Relaxed point defects in LuYTe3 (R-3)

Each is one defect in a periodic cell, named by the atoms that it adds and removes. Nearby atoms may have rearranged, and its site needn't be the most stable one. Unless it was free, the lattice is the bulk crystal's, which may come from another functional.

One interstitial H atom (HLu10Te30Y10, charge +1), loosely relaxed in r2SCAN+rVV10:
51
Lattice="0 -8.6296 -7.0521 11.2102 -6.4722 0 -3.7367 -10.787 7.0521" pbc="T T T"
Lu 0.022 -8.647 -7.023
Y 7.512 -12.95 -6.837
Te 8.788 -15.203 -5.257
Te 4.913 -12.96 -5.278
Te 1.344 -10.696 -5.27
Lu 3.79 -10.851 -3.555
Lu 7.462 -17.27 -3.528
H 1.976 -7.605 -3.378
Te 2.531 -8.529 -1.913
Te 6.201 -19.336 -1.761
Te 2.465 -17.364 -1.771
Te 6.347 -15.109 -1.775
Te 2.47 -12.842 -1.762
Te 9.922 -12.829 -1.793
Te -1.3 -10.892 -1.774
Te 6.175 -10.87 -1.764
Te 10.088 -8.608 -1.755
Te 6.193 -6.38 -1.767
Te 2.44 -4.393 -1.759
Te -1.119 -15.123 -1.734
Y 7.493 -21.545 -0.182
Y 3.763 -15.127 -0.193
Y -0.063 -8.613 -0.197
Y 7.492 -8.623 -0.194
Lu 3.766 -19.418 0.014
Lu 7.498 -12.95 -0.006
Lu 0.026 -12.941 0.006
Lu 3.761 -6.419 0.001
Y 0.071 -17.261 0.216
Y 7.489 -17.255 0.21
Y 3.813 -10.884 0.238
Y 0.004 -4.307 0.227
Te 1.181 -10.738 1.719
Te 5.024 -8.538 1.722
Te 5.078 -21.486 1.782
Te 1.331 -19.52 1.799
Te 4.902 -17.26 1.792
Te 1.343 -14.993 1.784
Te 8.781 -15 1.788
Te 5.077 -13.057 1.798
Te -2.401 -13.03 1.783
Te 8.616 -10.792 1.777
Te 1.312 -6.574 1.755
Te -2.514 -17.302 1.873
Lu 0.023 -8.623 3.538
Lu 3.766 -15.113 3.552
Lu -3.727 -15.038 3.552
Te 6.211 -15.195 5.329
Te 2.638 -12.945 5.291
Te -1.274 -10.679 5.302
Y 0.04 -12.934 6.842

One interstitial H atom (HLu10Te30Y10, atomic moments summing to 0.5 μB), relaxed in r2SCAN+rVV10:
51
Lattice="0 -8.6296 -7.0521 11.2102 -6.4722 0 -3.7367 -10.787 7.0521" pbc="T T T"
Lu 0.034 -8.642 -7.031
Y 7.501 -12.948 -6.845
Te 8.791 -15.197 -5.264
Te 4.912 -12.965 -5.269
Te 1.329 -10.692 -5.265
Lu 7.467 -17.272 -3.531
Lu 3.786 -10.847 -3.526
H 1.993 -7.582 -3.354
Te 2.519 -8.518 -1.925
Te 6.205 -19.341 -1.755
Te 2.467 -17.369 -1.771
Te 6.349 -15.113 -1.775
Te 2.454 -12.866 -1.787
Te 9.933 -12.832 -1.788
Te -1.301 -10.883 -1.767
Te 6.199 -10.868 -1.774
Te 10.092 -8.611 -1.752
Te 6.198 -6.387 -1.774
Te 2.441 -4.389 -1.755
Te -1.123 -15.124 -1.736
Y 7.501 -21.555 -0.165
Y 3.751 -15.117 -0.198
Y -0.043 -8.606 -0.17
Y 7.491 -8.629 -0.188
Lu 3.757 -19.421 0.019
Lu 0.033 -12.943 -0.001
Lu 7.502 -12.946 -0.01
Lu 3.758 -6.419 0.002
Y 0.064 -17.277 0.2
Y 7.494 -17.255 0.21
Y 3.806 -10.881 0.189
Y 0.017 -4.306 0.211
Te 1.186 -10.744 1.715
Te 5.026 -8.55 1.721
Te 5.066 -21.491 1.787
Te 1.327 -19.51 1.815
Te 4.895 -17.254 1.786
Te 1.341 -14.998 1.776
Te 8.778 -14.999 1.786
Te -2.396 -13.025 1.788
Te 5.068 -13.047 1.783
Te 8.626 -10.796 1.78
Te 1.319 -6.568 1.775
Te -2.514 -17.302 1.864
Lu -3.727 -15.038 3.54
Lu 0.021 -8.63 3.534
Lu 3.762 -15.102 3.55
Te 6.203 -15.188 5.325
Te 2.614 -12.944 5.294
Te -1.261 -10.693 5.285
Y 0.03 -12.935 6.901
